Relaxed structures from a DFT study of one He atom in amorphous HfO2

They can include metastable forms, forms that only their symmetry keeps from distorting, and reference structures, such as a clean host or a free molecule. Many lattices were held, and may come from another functional. Learned potentials proposed many of the starting structures, and made any amorphous part.

A cell of the film with one added He (1 He, 36 Hf and 72 O atoms), relaxed in r2SCAN+rVV10:
109
Lattice="11.1185 0.2021 -0.3228 0.2036 11.0423 -0.1476 -0.3226 -0.1472 10.8164" pbc="T T T"
O 10.413 2.176 -0.325
O 10.229 9.828 -0.172
O 3.409 0.956 -0.069
O 3.499 6.878 0.005
O 2.008 3.332 0.297
O 11.155 5.746 0.292
Hf 1.204 1.335 0.363
Hf 8.583 8.522 0.389
O 5.277 10.164 0.392
Hf 5.041 8.075 0.46
Hf 6.95 5.361 0.675
O 1.872 10.355 0.728
O 8.237 1.504 0.796
Hf 2.096 5.615 0.882
Hf 3.984 2.813 0.982
O 8.683 4.398 1.129
Hf 6.744 0.248 1.201
Hf 0.645 8.779 1.235
O 5.757 3.87 1.352
O 8.164 6.763 1.488
Hf 9.723 2.671 1.552
Hf 3.674 10.784 1.585
O 5.553 6.492 1.681
O 10.169 8.026 1.679
O 7.199 9.262 1.837
Hf 9.921 5.941 1.946
O 3.91 8.774 2.028
O 5.053 1.216 2.084
O 3.335 4.54 2.064
O 0.033 1.033 2.178
O 2.487 1.545 2.179
O 1.759 7.14 2.153
O 11.01 4.173 2.311
O 7.295 0.429 3.247
Hf 4.93 5.272 3.167
O 0.956 9.382 3.235
O 9.405 2.594 3.639
O 3.149 10.529 3.622
Hf 2.747 8.335 3.732
Hf 1.123 0.521 3.821
Hf 7.251 9.423 3.854
O 4.916 3.298 4.005
O 9.69 5.737 3.96
O 4.092 6.868 4.012
O 10.469 11.069 3.997
Hf 5.525 1.322 4.104
O 6.756 5.381 4.089
O 8.965 8.245 4.234
Hf 10.836 3.959 4.329
Hf 10.751 9.145 4.596
O 5.575 10.44 4.595
O 1.248 2.34 4.688
O 1.63 4.837 4.699
Hf 8.799 1.145 4.942
O 1.121 7.536 5.118
O 6.527 7.978 5.113
O 6.968 2.083 5.244
Hf 8.151 6.442 5.21
Hf 3.012 3.424 5.277
O 3.845 1.518 5.376
O 8.102 10.419 5.438
O 4.383 5.017 5.514
O 3.673 8.695 5.611
Hf 6.291 3.977 5.692
O 1.69 10.801 5.673
Hf 3.838 10.662 5.913
O 8.335 4.305 5.961
Hf 4.758 6.998 6.112
O 10.854 4.779 6.194
O 9.944 1.829 6.413
Hf 1.289 5.917 6.39
O 10.669 9.683 6.482
O 6.489 5.784 6.705
He 1.16 1.931 6.833
Hf 7.115 9.387 6.929
O 8.421 7.576 6.951
O 2.394 3.925 7.095
O 5.426 3.083 7.265
O 3.011 6.693 7.307
O 5.519 10.579 7.392
Hf 9.388 3.469 7.515
O 5.858 7.928 7.696
Hf 0.816 -0.058 7.778
O 2.901 0.041 7.935
O 0.223 6.917 7.916
O 8.473 10.017 8.183
Hf 10.34 8.993 8.425
O 8.8 5.176 8.48
Hf 7.273 6.567 8.477
O 1.363 9.235 8.538
O 7.973 2.247 8.642
O 10.637 11.073 8.729
O -0.116 3.759 8.917
Hf 1.961 3.391 9.014
O 1.202 1.526 9.085
Hf 5.935 2.88 9.078
Hf 10.598 5.91 9.142
Hf 2.285 7.505 9.059
Hf 4.474 10.716 9.22
O 6.435 4.801 9.526
O 1.651 5.387 9.543
O 9.041 7.468 9.472
O 3.881 8.733 9.453
Hf 8.676 0.556 9.747
O 3.935 3.227 9.797
O 5.668 1.101 10.051
O 6.505 7.295 10.321
O 0.552 7.603 10.297
O 7.502 10.125 10.403

A cell of the film with one added He (1 He, 36 Hf and 72 O atoms), relaxed in r2SCAN+rVV10:
109
Lattice="11.1185 0.2021 -0.3228 0.2036 11.0423 -0.1476 -0.3226 -0.1472 10.8164" pbc="T T T"
O 10.473 2.075 -0.317
O 10.422 9.759 -0.347
O 8.036 10.318 -0.303
O 3.479 0.998 -0.052
O 3.661 6.836 -0.07
O 2.062 3.337 0.302
Hf 1.288 1.379 0.418
Hf 5.129 8.098 0.447
Hf 8.704 8.527 0.397
O 5.363 10.196 0.371
O 0.091 5.479 0.639
Hf 7.039 5.405 0.689
O 1.957 10.401 0.741
O 8.226 1.621 0.79
Hf 2.157 5.706 0.823
Hf 4.036 2.866 1.007
O 8.772 4.437 1.123
Hf 6.821 0.271 1.21
Hf 0.758 8.794 1.195
O 5.822 3.91 1.328
O 8.28 6.787 1.5
Hf 9.771 2.698 1.553
Hf 3.759 10.809 1.589
O 5.646 6.535 1.697
O 10.279 8.079 1.702
O 7.236 9.246 1.821
O 3.39 4.607 2.022
Hf 10.024 5.938 1.987
O 3.979 8.794 2.008
O 5.123 1.248 2.071
O 0.11 1.079 2.201
O 2.573 1.578 2.223
O 1.861 7.15 2.197
O 11.029 4.149 2.414
Hf 4.977 5.294 3.148
O 7.34 0.416 3.239
O 1.044 9.413 3.214
O 9.351 2.589 3.573
O 3.23 10.547 3.627
Hf 2.812 8.345 3.723
Hf 1.19 0.536 3.834
Hf 7.279 9.41 3.829
O 10.517 11.075 3.95
O 4.926 3.316 3.972
O 9.746 5.74 4.003
O 4.147 6.87 4.025
Hf 5.546 1.34 4.098
O 6.797 5.396 4.082
O 8.972 8.222 4.18
Hf 10.781 3.889 4.444
Hf 10.766 9.124 4.476
O 5.638 10.456 4.632
O 1.626 4.825 4.74
O 1.253 2.329 4.761
Hf 8.827 1.133 4.874
O 1.147 7.545 5.086
O 6.556 7.981 5.119
O 7.011 2.123 5.173
Hf 8.193 6.442 5.212
Hf 3.012 3.414 5.274
O 3.907 1.531 5.393
O 8.168 10.4 5.404
O 4.417 5.002 5.547
O 3.709 8.697 5.616
Hf 6.333 3.995 5.681
O 1.737 10.846 5.683
O 8.388 4.333 5.922
Hf 3.861 10.669 5.921
Hf 4.783 6.981 6.118
O 10.036 2.054 6.18
O 10.878 4.841 6.26
Hf 1.298 5.955 6.374
O 10.72 9.631 6.368
O 6.556 5.802 6.698
Hf 7.06 9.384 6.863
O 8.493 7.638 6.955
O 2.427 3.831 7.103
He 6.999 0.97 7.169
O 5.545 3.094 7.29
O 3.023 6.699 7.292
O 5.469 10.528 7.379
Hf 9.439 3.499 7.516
O 5.879 7.908 7.701
Hf 0.839 -0.087 7.775
O 2.905 0.016 7.951
O 0.259 6.962 7.974
O 8.342 9.984 8.197
Hf 10.206 9.003 8.258
O 8.87 5.221 8.427
Hf 7.339 6.598 8.477
O 10.246 0.112 8.562
O 8.064 2.347 8.675
O 1.261 9.251 8.664
Hf 1.992 3.349 9.002
O -0.091 3.724 8.974
O 1.205 1.483 9.085
Hf 5.984 2.927 9.118
Hf 2.319 7.522 9.059
Hf 10.672 5.896 9.157
Hf 4.498 10.744 9.22
O 6.513 4.855 9.54
O 1.719 5.349 9.475
O 9.123 7.453 9.479
O 3.889 8.778 9.464
Hf 8.695 0.622 9.716
O 3.994 3.217 9.801
O 5.794 1.064 9.954
O 6.607 7.346 10.329
O 0.807 7.394 10.487
